Relaxed point defects in LaKCuH5 (Ama2)

Each is one defect in a periodic cell, named by the atoms that it adds and removes. Nearby atoms may have rearranged, and its site needn't be the most stable one. Unless it was free, the lattice is the bulk crystal's, which may come from another functional.

Cu in place of one H atom (Cu9H39K8La8, charge -1, atomic moments summing to 0.5 μB), loosely relaxed in r2SCAN:
64
Lattice="0 7.1619 6.3293 -7.5921 -7.1619 2.1098 7.5921 -7.1619 2.1098" pbc="T T T"
H 0.409 -1.749 1.611
H -5.684 -5.66 1.829
H 1.902 -5.563 1.833
K -1.88 -3.052 1.894
Cu 1.932 -1.313 1.941
H 3.234 -9.251 3.497
H -1.791 1.356 3.505
H -4.204 -9.021 3.635
H -1.873 -7.346 3.644
H -5.707 -6.928 3.633
H 7.246 -5.495 3.626
H 4.326 -5.155 3.583
H -0.558 -5.09 3.559
H 2 -1.325 3.559
H 0.481 -8.923 3.74
K -1.841 -10.349 3.846
H 5.38 -7.42 3.81
H -3.44 -5.457 3.83
K -5.674 -4.027 3.944
H -1.854 -1.474 3.944
H 1.941 1.53 3.895
H 2.429 -6.93 3.997
Cu 5.717 -5.848 3.978
K 1.928 -3.969 3.996
La 0.084 0.004 3.96
Cu -1.883 -5.809 4.094
Cu 2.018 -8.476 4.195
H 0.557 -1.918 5.219
H -1.801 -5.791 5.714
H 1.977 -8.573 5.798
H -0.448 1.923 5.842
H -1.898 -8.716 5.941
H -4.103 -1.686 5.888
H -1.856 -0.098 5.87
H 1.644 0.212 5.904
La 3.89 -7.123 6.031
H 1.866 -5.709 5.995
K 5.654 -3.138 5.994
H 3.346 -1.584 5.957
Cu -2.017 1.499 6.036
K 1.96 3.168 6.039
La -3.762 -7.118 6.12
K -1.601 -3.106 6.137
La 0.028 -7.227 6.159
Cu -5.648 -1.339 6.164
Cu 1.725 -1.384 6.256
H 4.327 -5.151 7.297
H -2.28 1.686 7.617
H 0.508 -9.11 7.81
H -1.896 -7.425 7.795
H -3.305 -5.29 7.777
H -5.691 -1.412 7.812
H 5.644 1.268 7.805
H -0.349 -5.497 8.032
La -0.221 0.344 8.044
H 1.69 -6.944 8.054
H 5.702 -1.515 8.094
H -1.893 -1.347 8.073
K 2.184 -4.369 8.151
Cu -1.901 -5.89 8.292
La 3.686 -0.057 8.25
La -3.817 -0.035 8.268
Cu 1.059 -1.88 8.463
La 0.021 -7.182 10.275

Cu in place of one La atom (Cu9H40K8La7, charge -2), loosely relaxed in r2SCAN:
64
Lattice="0 7.1619 6.3293 -7.5921 -7.1619 2.1098 7.5921 -7.1619 2.1098" pbc="T T T"
H 1.952 -5.694 1.738
H -5.831 -5.616 1.715
K -1.824 -3.224 1.794
Cu 2.025 -1.389 2.144
H 0.493 -1.894 2.166
H -3.353 -5.172 3.358
H 4.39 -5.104 3.395
H -4.367 -9.256 3.456
H 0.46 -9.09 3.456
H -0.433 -5.364 3.527
H -2.027 -7.378 3.658
H 1.69 -6.912 3.674
K -5.827 -4.043 3.839
H 2.067 -1.336 3.825
H -2.163 1.418 3.821
K -1.846 -10.418 3.921
H 3.416 -8.849 3.855
Cu -1.962 -5.798 3.906
K 1.943 -4.034 3.885
H -1.866 -1.641 3.887
La -0.006 0.009 3.898
H 1.921 1.657 3.932
Cu 1.861 -8.473 3.97
H 5.398 -7.342 4.027
H -5.238 -6.976 4.047
Cu 5.558 -5.744 4.273
H 7.09 -5.228 4.366
H -1.921 -5.666 5.523
H 1.807 -8.548 5.598
H -1.781 -0.353 5.639
H 1.704 0.312 5.753
H -1.954 -8.63 5.885
H 2 -5.665 5.924
H 0.496 -1.908 5.884
H 3.533 -1.447 5.906
H -0.493 1.809 5.927
La -0.017 -7.128 5.989
K 5.836 -3.03 6.025
H -3.567 1.356 5.984
La 3.75 -7.36 6.138
K -1.848 -3.15 6.079
Cu 1.932 -1.23 6.131
Cu -1.956 1.161 6.141
K 1.823 3.266 6.096
La -3.762 -7.012 6.21
H -4.396 -1.774 6.189
Cu -5.956 -1.26 6.198
H 0.477 -9.115 7.421
H -0.436 -5.194 7.494
H -1.85 -7.358 7.627
H 1.773 -6.961 7.651
H 2.044 -1.234 7.814
H -6.362 -1.008 7.777
H -1.985 1.11 7.796
K 2.092 -3.936 8.068
H -1.961 -1.533 8.101
H 4.83 -2.115 8.15
La 0.021 -0.032 8.151
La -3.96 -0.052 8.268
La 4.001 -0.017 8.255
Cu -1.552 -5.959 8.382
H -3.127 -5.433 8.368
Cu 0.543 -6.589 9.663
H -1.084 -6.2 9.933

Cu in place of one La atom (Cu9H40K8La7, charge -1, atomic moments summing to 0.7 μB), loosely relaxed in r2SCAN:
64
Lattice="0 7.1619 6.3293 -7.5921 -7.1619 2.1098 7.5921 -7.1619 2.1098" pbc="T T T"
H 1.962 -5.729 1.71
H -5.813 -5.641 1.717
K -1.818 -3.183 1.78
Cu 2.003 -1.405 2.17
H 0.501 -1.931 2.318
H -0.552 1.992 2.444
H 0.537 -9.171 3.284
H -0.426 -5.34 3.384
H -4.373 -9.282 3.507
H -3.396 -5.264 3.453
H 4.351 -5.092 3.536
H -1.977 -7.404 3.584
H 1.628 -6.932 3.647
Cu -1.912 -5.813 3.779
K -5.889 -4.069 3.821
K -1.832 -10.393 3.906
H 3.424 -8.797 3.863
Cu 1.841 -8.486 3.935
K 1.906 -4.084 3.87
H -1.884 -1.646 3.918
La -0.01 -0.001 3.924
H 1.914 1.643 3.906
H 2.074 -1.33 3.968
H -5.253 -7.004 4.081
H -2.13 1.4 4.087
H 5.414 -7.314 4.157
Cu 5.545 -5.723 4.381
H -1.851 -5.685 5.414
H 1.768 -8.609 5.553
H 1.673 0.333 5.742
H -1.72 -0.361 5.752
H -1.941 -8.594 5.853
H 2.017 -5.705 5.925
H 0.523 -1.87 5.909
H 3.611 -1.355 5.873
La -0.01 -7.129 5.99
K 5.807 -2.951 6.015
Cu 2.006 -1.239 5.968
Cu -2.009 1.221 6.01
H -3.619 1.298 6.035
H -0.5 1.801 5.986
La 3.712 -7.422 6.14
La -3.712 -6.954 6.135
K -1.848 -3.185 6.075
K 1.845 3.237 6.077
H -4.411 -1.789 6.208
Cu -5.971 -1.277 6.219
H 0.473 -9.114 7.426
H -0.436 -5.196 7.477
H -1.842 -7.334 7.596
H 1.753 -6.949 7.732
H 2.069 -1.19 7.662
H -1.997 1.194 7.719
H -6.357 -0.997 7.819
La 0.024 -0.061 8.037
K 2.097 -3.925 8.061
H 4.801 -2.084 8.148
H -1.977 -1.531 8.054
H -3.123 -5.409 8.337
La -3.969 -0.09 8.253
La 3.998 0.01 8.28
Cu -1.559 -5.948 8.376
Cu 0.544 -6.58 9.643
H -1.079 -6.169 9.929
